Relaxed structures from a DFT study of B on Si's site next to P on Si's site in SiC (F-43m)

They can include metastable forms and reference structures, such as a clean host or a free molecule. Learned potentials proposed many of the starting structures, and made any amorphous part.

A periodic cell (BC128PSi126), relaxed in HSE06:
256
Lattice="-8.6976 8.6976 8.6976 8.6976 -8.6976 8.6976 8.6976 8.6976 -8.6976" pbc="T T T"
C 7.608 7.614 -7.608
Si 8.698 6.526 -6.526
C 7.611 5.437 -5.437
Si 6.484 10.904 -4.354
Si 13.044 4.348 -4.349
Si 4.348 4.351 -4.348
Si 8.697 4.351 -4.349
Si 6.522 6.526 -4.349
Si 8.687 8.706 -4.348
C 3.26 3.262 -3.26
C 7.609 3.262 -3.262
C 5.435 5.437 -3.259
C 9.784 5.437 -3.261
C 3.261 7.612 -3.262
C 7.61 7.612 -3.259
C 5.435 9.788 -3.262
C 3.346 12.045 -3.338
Si 4.344 2.178 -2.171
Si 8.694 2.174 -2.175
Si 13.045 2.173 -2.173
Si 10.869 4.348 -2.173
Si 2.169 4.35 -2.171
Si 6.524 4.352 -2.171
Si 4.346 6.527 -2.173
Si 8.698 6.525 -2.171
Si 2.179 8.709 -2.179
Si 6.519 8.703 -2.178
Si 4.345 10.912 -2.216
C 3.259 1.088 -1.086
C 11.955 1.086 -1.088
C 1.08 3.265 -1.08
C 5.435 3.262 -1.086
C 9.783 3.258 -1.088
C 3.257 5.437 -1.083
C 7.614 5.436 -1.082
C 1.089 7.615 -1.089
C 5.436 7.612 -1.088
C 3.268 9.803 -1.104
C 1.104 11.967 -1.104
Si -0.002 0.002 0.002
Si 8.694 -0.002 0.001
Si 13.045 0.009 0.008
Si 2.169 2.176 0.003
Si 6.521 2.171 -0.002
Si 10.873 2.176 0.005
Si 8.705 4.349 0.008
Si 13.041 4.345 0.002
Si 4.347 4.351 0.002
Si 2.17 6.528 0.002
Si 6.524 6.525 0.001
Si 4.349 8.71 -0.012
Si 2.18 10.879 -0.012
Si 0.01 13.048 -0.012
C 3.259 -1.087 1.087
C 11.954 -1.085 1.085
C 1.081 1.093 1.092
C 5.434 1.084 1.084
C 9.782 1.086 1.085
C 14.128 1.102 1.102
C -1.104 3.277 1.112
C 3.258 3.264 1.089
C 7.611 3.258 1.085
C 11.957 3.261 1.088
C 1.074 5.438 1.099
C 5.435 5.437 1.087
C 9.798 5.431 1.102
C 3.261 7.616 1.083
C 7.613 7.609 1.09
C 1.089 9.789 1.083
C 5.436 9.79 1.083
C -1.083 11.96 1.083
C 3.263 11.962 1.084
C 1.091 14.135 1.083
Si 4.348 -2.174 2.175
Si 8.697 -2.173 2.176
Si 13.045 -2.172 2.174
Si 2.17 0.002 2.175
Si 6.523 0.001 2.176
Si 10.873 0.007 2.178
Si 15.216 0.008 2.178
Si -0.013 2.178 2.18
Si 4.347 2.175 2.174
Si 8.703 2.177 2.178
Si 13.046 2.207 2.208
Si 6.524 4.348 2.174
Si 2.171 4.352 2.177
Si 10.904 4.35 2.208
Si -0.006 6.537 2.176
Si 4.35 6.527 2.172
Si 8.704 6.519 2.178
Si -2.162 8.693 2.176
Si 2.177 8.702 2.169
Si 6.524 8.699 2.172
Si 0.003 10.876 2.169
Si 4.349 10.875 2.171
Si -2.172 13.049 2.172
Si 2.176 13.048 2.171
C 3.259 -3.26 3.262
C 7.611 -3.262 3.262
C 11.958 -3.261 3.261
C 1.082 -1.082 3.262
C 5.435 -1.085 3.262
C 9.785 -1.085 3.261
C 14.131 -1.086 3.262
C -1.104 1.103 3.267
C 3.257 1.091 3.262
C 7.611 1.089 3.261
C 11.958 1.09 3.261
C 1.075 3.274 3.263
C 5.435 3.261 3.261
C 9.786 3.262 3.261
C 14.059 3.335 3.333
C 3.261 5.438 3.261
C 7.61 5.435 3.262
C 12.031 5.362 3.333
C -1.131 5.474 3.3
C -3.225 7.568 3.3
C 1.086 7.61 3.261
C 5.436 7.612 3.261
C -1.089 9.785 3.261
C 3.26 9.785 3.261
C -3.261 11.96 3.261
C 1.086 11.959 3.261
Si 8.698 -4.35 4.35
Si 2.171 -2.171 4.349
Si 6.525 -2.171 4.349
Si 10.872 -2.171 4.349
Si 4.346 0.002 4.35
Si 8.708 0.012 4.349
Si 13.045 0.007 4.348
Si 6.525 2.176 4.349
Si 4.35 4.349 4.35
Si 8.703 4.349 4.348
B 13.045 4.349 4.323
Si 2.178 6.523 4.349
Si 6.525 6.523 4.349
Si 10.903 6.485 4.343
Si -0.008 8.691 4.333
Si 4.35 8.699 4.348
Si 8.705 8.688 4.349
Si -2.176 10.877 4.349
Si 2.169 10.868 4.347
Si 2.169 2.178 4.352
Si 10.912 2.216 4.352
Si -0.007 4.346 4.366
P -2.211 6.489 4.353
Si -4.353 8.693 4.366
C -3.289 5.41 5.336
C 7.61 -5.436 5.436
C 5.435 -3.261 5.436
C 9.784 -3.261 5.436
C 3.26 -1.086 5.436
C 7.615 -1.081 5.435
C 1.085 1.089 5.438
C 5.435 1.088 5.436
C 9.802 1.106 5.431
C -1.09 3.261 5.437
C 3.261 3.261 5.438
C 7.61 3.263 5.436
C 1.086 5.435 5.436
C 5.435 5.437 5.438
C 9.786 5.437 5.435
C -5.438 7.609 5.436
C -1.142 7.557 5.395
C 3.261 7.611 5.436
C 7.61 7.611 5.438
C -3.264 9.786 5.436
C 1.071 9.77 5.435
C 5.435 9.785 5.437
C 3.256 11.955 5.436
Si 8.695 -6.523 6.526
Si 6.521 -4.349 6.523
Si 4.347 -2.175 6.523
Si 8.698 -2.171 6.523
Si 2.174 -0.001 6.526
Si 6.525 0.002 6.523
Si -0.004 2.174 6.524
Si 4.349 2.171 6.527
Si 8.708 2.181 6.518
Si 2.176 4.346 6.527
Si 6.525 4.348 6.525
Si 10.91 4.347 6.482
Si -2.192 4.351 6.493
Si -4.348 6.507 6.493
Si -0.007 6.503 6.524
Si 4.35 6.526 6.527
Si 8.702 6.52 6.52
Si -2.197 8.692 6.524
Si 2.172 8.695 6.523
Si 6.524 8.7 6.526
C 7.608 -7.605 7.617
C 5.434 -5.435 7.611
C 3.261 -3.262 7.611
C 7.609 -3.26 7.611
C 1.092 -1.089 7.617
C 5.436 -1.088 7.611
C -1.088 1.087 7.611
C 3.263 1.081 7.618
C 7.613 1.09 7.608
C -3.261 3.274 7.598
C 1.086 3.26 7.612
C 5.435 3.258 7.615
C -5.425 5.438 7.598
C -1.101 5.431 7.601
C 3.26 5.436 7.611
C 7.611 5.437 7.61
C -7.612 7.612 7.611
C -3.268 7.599 7.601
C 1.073 7.608 7.598
C 5.435 7.616 7.615
C -1.091 9.772 7.598
Si 6.516 -6.517 8.709
Si 8.684 -4.347 8.707
Si 2.179 -2.18 8.709
Si 6.518 -2.178 8.698
Si 0 -0.001 8.7
Si 4.349 -0.012 8.707
Si 8.701 0.005 8.692
Si -2.177 2.181 8.689
Si 2.174 2.171 8.701
Si 6.526 2.171 8.7
Si -0.006 4.346 8.695
Si 4.349 4.348 8.7
Si -4.347 4.352 8.69
Si -6.518 6.522 8.689
Si -2.179 6.521 8.696
Si 2.17 6.523 8.696
Si 6.524 6.525 8.698
Si -4.353 8.693 8.695
C 5.434 -3.262 9.785
C 3.276 -1.102 9.81
C 7.61 -1.086 9.783
C 1.091 1.082 9.789
C 5.437 1.076 9.797
C -1.088 3.261 9.785
C 3.263 3.259 9.787
C -3.263 5.436 9.785
C 1.083 5.436 9.782
C 5.435 5.437 9.785
C -1.09 7.609 9.783
Si 6.466 -4.358 10.905
Si 4.338 -2.23 10.905
Si 2.177 -0.012 10.878
Si 0.001 2.171 10.872
Si 4.35 2.173 10.875
Si -2.175 4.349 10.873
Si 2.173 4.348 10.872
C 1.101 -1.102 11.965
C -1.084 1.083 11.96
C 3.272 1.076 11.961
C -3.262 3.261 11.96
C 1.09 3.258 11.959
Si -2.173 2.172 13.047
Si 2.176 2.17 13.049
C 1.087 1.087 14.135
Si 2.172 -0.003 15.221

A periodic cell (BC128PSi126), relaxed in DD-r2SCAN (15.3% exact exchange):
256
Lattice="-8.6887 8.6887 8.6887 8.6887 -8.6887 8.6887 8.6887 8.6887 -8.6887" pbc="T T T"
Si 8.686 8.69 -8.687
C 7.599 7.605 -7.601
Si 8.688 6.518 -6.519
C 7.602 5.431 -5.431
C 11.944 5.431 -5.43
C 9.769 7.607 -5.43
C 7.587 9.789 -5.425
Si 4.343 4.346 -4.343
Si 8.688 4.346 -4.345
Si 13.03 4.343 -4.345
Si 6.515 6.519 -4.344
Si 10.857 6.519 -4.344
Si 8.678 8.696 -4.344
Si 6.477 10.891 -4.35
C 3.256 3.258 -3.257
C 7.601 3.258 -3.258
C 5.429 5.43 -3.256
C 9.773 5.431 -3.258
C 3.258 7.603 -3.258
C 7.601 7.603 -3.256
C 5.429 9.777 -3.259
C 3.338 12.027 -3.332
Si 4.339 2.175 -2.168
Si 13.031 2.17 -2.171
Si 6.517 4.346 -2.169
Si 10.858 4.343 -2.171
Si 4.341 6.519 -2.171
Si 8.689 6.518 -2.169
Si 2.176 8.699 -2.177
Si 6.512 8.694 -2.176
Si 4.341 10.899 -2.213
C 3.255 1.086 -1.085
C 1.079 3.261 -1.079
C 5.429 3.258 -1.085
C 9.772 3.254 -1.087
C 14.116 3.258 -1.086
C 3.253 5.431 -1.082
C 7.605 5.43 -1.082
C 11.946 5.429 -1.086
C 1.087 7.606 -1.088
C 5.43 7.604 -1.087
C 3.264 9.792 -1.102
C 1.102 11.954 -1.102
Si 13.031 0.008 0.008
Si 2.167 2.173 0.003
Si 6.514 2.169 -0.002
Si 10.861 2.173 0.004
Si 15.198 2.177 0.011
Si 4.342 4.346 0.002
Si 8.695 4.344 0.008
Si 13.027 4.34 0.002
Si 2.167 6.521 0.002
Si 6.517 6.518 0.001
Si 10.864 6.51 0.011
Si 4.344 8.7 -0.012
Si 8.688 8.687 0.002
Si 2.177 10.867 -0.012
C 3.256 -1.086 1.086
C 11.941 -1.085 1.084
C 1.08 1.091 1.09
C 5.428 1.083 1.083
C 9.771 1.084 1.083
C 14.113 1.099 1.099
C -1.103 3.273 1.11
C 3.254 3.26 1.088
C 7.602 3.254 1.084
C 11.944 3.257 1.086
C 1.073 5.432 1.098
C 5.429 5.431 1.086
C 9.787 5.425 1.099
C 3.257 7.607 1.082
C 7.604 7.601 1.088
C 1.088 9.778 1.082
C 5.43 9.779 1.082
C -1.083 11.947 1.082
C 3.26 11.95 1.083
C 1.089 14.12 1.082
Si 4.343 -2.172 2.172
Si 8.688 -2.171 2.173
Si 13.031 -2.17 2.172
Si 2.167 0.001 2.172
Si 6.516 0 2.173
Si 10.862 0.006 2.175
Si 15.2 0.007 2.175
Si -0.013 2.175 2.178
Si 4.342 2.172 2.172
Si 8.693 2.174 2.175
Si 13.032 2.203 2.204
Si 2.169 4.347 2.175
Si 6.517 4.343 2.172
Si 10.89 4.345 2.204
Si -0.006 6.53 2.173
Si 4.345 6.519 2.17
Si 8.695 6.512 2.175
Si -2.16 8.684 2.173
Si 2.174 8.693 2.167
Si 6.517 8.689 2.169
Si 0.003 10.864 2.167
Si 4.344 10.863 2.169
Si -2.171 13.035 2.17
Si 2.173 13.034 2.169
C 7.602 -3.259 3.259
C 11.945 -3.259 3.258
C 5.428 -1.085 3.259
C 9.774 -1.085 3.258
C 14.116 -1.086 3.258
C 3.253 1.089 3.258
C 7.603 1.087 3.258
C 11.945 1.088 3.258
C 1.073 3.269 3.26
C 5.429 3.258 3.258
C 9.775 3.258 3.258
C 14.047 3.326 3.326
C 3.257 5.432 3.258
C 7.602 5.429 3.258
C 12.014 5.359 3.326
C -1.13 5.467 3.296
C -3.223 7.56 3.296
C 1.084 7.602 3.257
C 5.43 7.604 3.257
C 9.787 7.588 3.263
C -1.088 9.774 3.257
C 3.257 9.774 3.258
C 7.605 9.77 3.259
C -3.258 11.947 3.258
C 1.084 11.947 3.258
C 5.43 11.946 3.259
Si 8.689 -4.346 4.345
Si 6.517 -2.17 4.345
Si 10.86 -2.17 4.345
Si 4.342 0.001 4.345
Si 8.698 0.011 4.345
Si 13.031 0.006 4.344
Si 2.166 2.174 4.347
Si 6.518 2.173 4.345
Si 10.899 2.211 4.347
Si 4.345 4.344 4.345
Si 8.694 4.344 4.344
B 13.029 4.341 4.316
P -2.208 6.482 4.349
Si 2.175 6.516 4.345
Si 6.518 6.516 4.344
Si 10.89 6.478 4.339
Si -0.007 8.683 4.328
Si 4.345 8.689 4.344
Si 8.695 8.679 4.344
Si -2.174 10.865 4.345
Si 2.167 10.857 4.342
Si 6.517 10.858 4.344
Si -0.006 4.34 4.362
Si -4.35 8.683 4.362
C -3.283 5.407 5.335
C 7.602 -5.431 5.431
C 5.429 -3.258 5.43
C 9.773 -3.258 5.431
C 3.256 -1.086 5.431
C 7.606 -1.081 5.43
C 1.084 1.087 5.432
C 5.429 1.086 5.431
C 9.791 1.103 5.426
C -1.09 3.257 5.431
C 3.257 3.257 5.432
C 7.602 3.259 5.43
C 1.085 5.429 5.43
C 5.429 5.43 5.432
C 9.776 5.43 5.43
C -1.139 7.551 5.391
C 3.257 7.602 5.43
C 7.602 7.602 5.432
C -3.261 9.775 5.43
C 1.07 9.76 5.429
C 5.429 9.774 5.431
C 3.252 11.942 5.43
Si 8.686 -6.517 6.519
Si 6.514 -4.345 6.517
Si 10.855 -4.343 6.52
Si 4.342 -2.173 6.517
Si 8.688 -2.17 6.516
Si 2.171 -0.002 6.519
Si 6.517 0.001 6.516
Si -0.005 2.17 6.517
Si 4.344 2.168 6.52
Si 8.698 2.177 6.512
Si -2.189 4.346 6.487
Si 2.174 4.34 6.52
Si 6.518 4.343 6.518
Si 10.897 4.342 6.476
Si -4.344 6.501 6.487
Si -0.007 6.495 6.518
Si 4.345 6.518 6.519
Si 8.693 6.513 6.513
Si -2.195 8.683 6.518
Si 2.169 8.686 6.516
Si 6.516 8.69 6.519
Si -0.004 10.859 6.516
C 7.599 -7.598 7.609
C 7.6 -3.257 7.603
C 1.09 -1.088 7.609
C 5.43 -1.087 7.603
C -1.087 1.086 7.603
C 3.259 1.08 7.61
C 7.605 1.088 7.601
C -3.258 3.27 7.59
C 1.085 3.256 7.604
C 5.429 3.254 7.607
C -5.42 5.432 7.59
C -1.099 5.425 7.593
C 3.257 5.43 7.603
C 7.602 5.431 7.602
C -7.604 7.603 7.603
C -3.264 7.591 7.593
C 1.072 7.599 7.591
C 5.429 7.607 7.607
C -1.09 9.762 7.591
C 3.253 9.773 7.602
Si 8.675 -4.343 8.698
Si 6.511 -2.177 8.689
Si 4.345 -0.012 8.698
Si 8.691 0.004 8.683
Si -2.175 2.178 8.68
Si 2.172 2.168 8.692
Si 6.519 2.168 8.69
Si -4.343 4.347 8.681
Si -0.006 4.341 8.686
Si 4.344 4.343 8.691
Si 8.698 4.345 8.677
Si -6.512 6.515 8.68
Si -2.177 6.513 8.687
Si 2.168 6.515 8.687
Si 6.517 6.518 8.689
Si -4.349 8.684 8.686
Si -0.004 8.686 8.689
C 5.428 -3.259 9.774
C 3.271 -1.101 9.799
C 7.601 -1.086 9.773
C 1.089 1.081 9.779
C 5.431 1.074 9.786
C -1.087 3.257 9.775
C 3.259 3.255 9.777
C -3.26 5.43 9.775
C 1.082 5.429 9.772
C 5.429 5.43 9.775
C -1.09 7.6 9.773
Si 6.46 -4.354 10.892
Si 4.333 -2.228 10.892
Si 2.174 -0.012 10.867
Si 0 2.168 10.861
Si 4.345 2.17 10.864
Si -2.173 4.344 10.861
Si 2.171 4.343 10.861
C 3.268 1.074 11.949
C 1.088 3.254 11.947
Si 2.173 2.168 13.036
C 3.256 -1.088 14.12
C 1.085 1.085 14.121
Si 2.169 -0.003 15.206

A periodic cell (BC128PSi126), relaxed in r2SCAN:
256
Lattice="-8.7134 8.7134 8.7134 8.7134 -8.7134 8.7134 8.7134 8.7134 -8.7134" pbc="T T T"
Si 8.711 8.714 -8.711
C 7.621 7.627 -7.622
Si 8.713 6.537 -6.538
C 7.624 5.446 -5.447
C 11.978 5.446 -5.445
C 9.797 7.628 -5.445
C 7.608 9.816 -5.441
Si 4.355 4.359 -4.356
Si 8.712 4.359 -4.357
Si 13.067 4.355 -4.357
Si 6.533 6.537 -4.357
Si 10.888 6.537 -4.357
Si 8.702 8.721 -4.356
Si 6.496 10.922 -4.362
C 3.265 3.267 -3.266
C 7.622 3.267 -3.267
C 5.445 5.446 -3.265
C 9.801 5.446 -3.267
C 3.267 7.625 -3.268
C 7.623 7.625 -3.266
C 5.445 9.805 -3.268
C 3.347 12.062 -3.342
Si 4.352 2.181 -2.174
Si 13.068 2.177 -2.177
Si 6.535 4.359 -2.175
Si 10.889 4.355 -2.177
Si 4.354 6.538 -2.177
Si 8.713 6.536 -2.176
Si 2.183 8.724 -2.183
Si 6.53 8.719 -2.182
Si 4.353 10.93 -2.219
C 3.264 1.089 -1.088
C 1.082 3.27 -1.082
C 5.444 3.267 -1.089
C 9.8 3.264 -1.09
C 14.156 3.267 -1.089
C 3.262 5.446 -1.085
C 7.627 5.445 -1.085
C 11.979 5.444 -1.089
C 1.09 7.628 -1.091
C 5.445 7.625 -1.09
C 3.273 9.82 -1.105
C 1.105 11.987 -1.105
Si 8.71 -0.002 0.001
Si 13.068 0.008 0.008
Si 2.173 2.179 0.003
Si 6.533 2.175 -0.002
Si 10.892 2.18 0.004
Si 15.241 2.183 0.011
Si 4.354 4.358 0.002
Si 8.72 4.356 0.008
Si 13.064 4.352 0.002
Si 2.173 6.539 0.002
Si 6.535 6.537 0.001
Si 10.895 6.529 0.011
Si 4.356 8.724 -0.012
Si 8.713 8.712 0.002
Si 2.183 10.898 -0.012
C 3.265 -1.089 1.089
C 11.976 -1.088 1.087
C 1.083 1.094 1.093
C 5.443 1.086 1.086
C 9.799 1.087 1.086
C 14.153 1.102 1.102
C -1.106 3.282 1.113
C 3.263 3.269 1.091
C 7.624 3.263 1.087
C 11.978 3.266 1.089
C 1.076 5.448 1.101
C 5.445 5.446 1.089
C 9.814 5.441 1.102
C 3.267 7.629 1.085
C 7.626 7.622 1.091
C 1.091 9.806 1.085
C 5.446 9.807 1.085
C -1.086 11.981 1.085
C 3.269 11.984 1.086
C 1.092 14.16 1.085
Si 4.355 -2.178 2.179
Si 8.712 -2.177 2.18
Si 13.068 -2.177 2.178
Si 2.173 0.001 2.179
Si 6.535 0 2.18
Si 10.893 0.006 2.182
Si 15.243 0.007 2.181
Si -0.014 2.181 2.184
Si 4.354 2.178 2.178
Si 8.718 2.18 2.181
Si 13.069 2.209 2.211
Si 2.175 4.359 2.181
Si 6.536 4.356 2.178
Si 10.921 4.357 2.21
Si -0.006 6.549 2.179
Si 4.357 6.538 2.176
Si 8.719 6.531 2.181
Si -2.166 8.709 2.179
Si 2.181 8.718 2.173
Si 6.536 8.714 2.176
Si 0.003 10.895 2.173
Si 4.356 10.894 2.175
Si -2.177 13.072 2.176
Si 2.179 13.071 2.175
C 7.624 -3.268 3.268
C 11.979 -3.268 3.267
C 5.444 -1.088 3.268
C 9.802 -1.088 3.267
C 14.157 -1.089 3.268
C 3.262 1.092 3.268
C 7.624 1.09 3.267
C 11.98 1.091 3.267
C 1.076 3.279 3.269
C 5.445 3.267 3.267
C 9.803 3.267 3.267
C 14.086 3.336 3.336
C 3.266 5.447 3.267
C 7.623 5.444 3.267
C 12.048 5.374 3.335
C -1.132 5.481 3.305
C -3.233 7.583 3.305
C 1.088 7.624 3.267
C 5.445 7.625 3.266
C 9.815 7.609 3.272
C -1.091 9.802 3.267
C 3.266 9.802 3.267
C 7.627 9.798 3.268
C -3.267 11.981 3.268
C 1.088 11.981 3.267
C 5.445 11.98 3.268
B 13.065 4.353 4.328
Si -0.007 8.708 4.34
Si 8.713 -4.358 4.357
Si 6.536 -2.176 4.357
Si 10.891 -2.176 4.357
Si 4.354 0.001 4.357
Si 8.723 0.011 4.357
Si 13.068 0.006 4.356
Si 2.173 2.181 4.36
Si 6.536 2.179 4.357
Si 10.93 2.218 4.359
Si -0.006 4.353 4.375
Si 4.357 4.356 4.358
Si 8.719 4.356 4.356
P -2.214 6.5 4.362
Si 2.181 6.535 4.357
Si 6.536 6.534 4.356
Si 10.921 6.497 4.351
Si -4.362 8.708 4.375
Si 4.357 8.714 4.356
Si 8.72 8.704 4.357
Si -2.18 10.896 4.358
Si 2.173 10.888 4.355
Si 6.536 10.889 4.357
C 7.623 -5.447 5.446
C 5.444 -3.268 5.446
C 9.801 -3.268 5.446
C 3.265 -1.089 5.446
C 7.628 -1.084 5.445
C 1.087 1.09 5.448
C 5.445 1.089 5.446
C 9.818 1.106 5.442
C -1.093 3.266 5.447
C 3.266 3.266 5.448
C 7.624 3.268 5.446
C -3.294 5.421 5.351
C 1.088 5.445 5.446
C 5.445 5.446 5.448
C 9.804 5.446 5.445
C -1.141 7.574 5.408
C 3.266 7.624 5.446
C 7.624 7.624 5.448
C -3.27 9.803 5.446
C 1.073 9.788 5.445
C 5.445 9.802 5.446
C 3.262 11.976 5.446
Si 8.71 -6.535 6.538
Si 6.532 -4.358 6.535
Si 10.886 -4.356 6.539
Si 4.354 -2.18 6.535
Si 8.713 -2.176 6.535
Si 2.177 -0.002 6.538
Si 6.536 0.001 6.535
Si -0.005 2.177 6.536
Si 4.356 2.174 6.539
Si 8.723 2.184 6.53
Si -2.194 4.358 6.506
Si 2.18 4.353 6.539
Si 6.537 4.355 6.536
Si 10.929 4.354 6.494
Si -4.357 6.52 6.506
Si -0.007 6.514 6.537
Si 4.358 6.536 6.538
Si 8.718 6.531 6.531
Si -2.201 8.708 6.537
Si 2.176 8.711 6.534
Si 6.535 8.715 6.538
Si -0.004 10.891 6.534
C 7.621 -7.619 7.63
C 7.622 -3.267 7.625
C 1.093 -1.091 7.631
C 5.446 -1.091 7.625
C -1.09 1.089 7.625
C 3.268 1.083 7.631
C 7.627 1.091 7.622
C -3.268 3.279 7.612
C 1.088 3.265 7.626
C 5.445 3.264 7.628
C -5.436 5.447 7.612
C -1.102 5.441 7.615
C 3.266 5.445 7.625
C 7.624 5.446 7.624
C -7.626 7.625 7.625
C -3.274 7.613 7.615
C 1.075 7.621 7.613
C 5.444 7.628 7.628
C -1.094 9.79 7.613
C 3.262 9.801 7.623
Si 8.7 -4.355 8.723
Si 6.529 -2.183 8.714
Si 4.357 -0.013 8.723
Si 8.716 0.004 8.708
Si -2.181 2.184 8.705
Si 2.178 2.174 8.717
Si 6.538 2.175 8.715
Si -4.355 4.359 8.706
Si -0.006 4.353 8.711
Si 4.357 4.355 8.716
Si 8.723 4.357 8.702
Si -6.53 6.534 8.705
Si -2.183 6.532 8.712
Si 2.174 6.534 8.712
Si 6.536 6.536 8.714
Si -4.361 8.709 8.711
C 5.443 -3.269 9.802
C 3.28 -1.105 9.826
C 7.623 -1.089 9.801
C 1.092 1.084 9.807
C 5.446 1.077 9.814
C -1.09 3.266 9.803
C 3.268 3.264 9.805
C -3.269 5.446 9.803
C 1.085 5.445 9.8
C 5.445 5.446 9.803
C -1.093 7.622 9.801
Si 6.478 -4.367 10.923
Si 4.345 -2.234 10.923
Si 2.18 -0.012 10.898
Si 0 2.174 10.892
Si 4.358 2.176 10.895
Si -2.179 4.356 10.892
Si 2.177 4.356 10.892
C 3.277 1.077 11.983
C 1.091 3.263 11.981
Si 2.179 2.174 13.073
C 3.265 -1.092 14.16
C 1.088 1.088 14.161
Si 2.176 -0.003 15.249
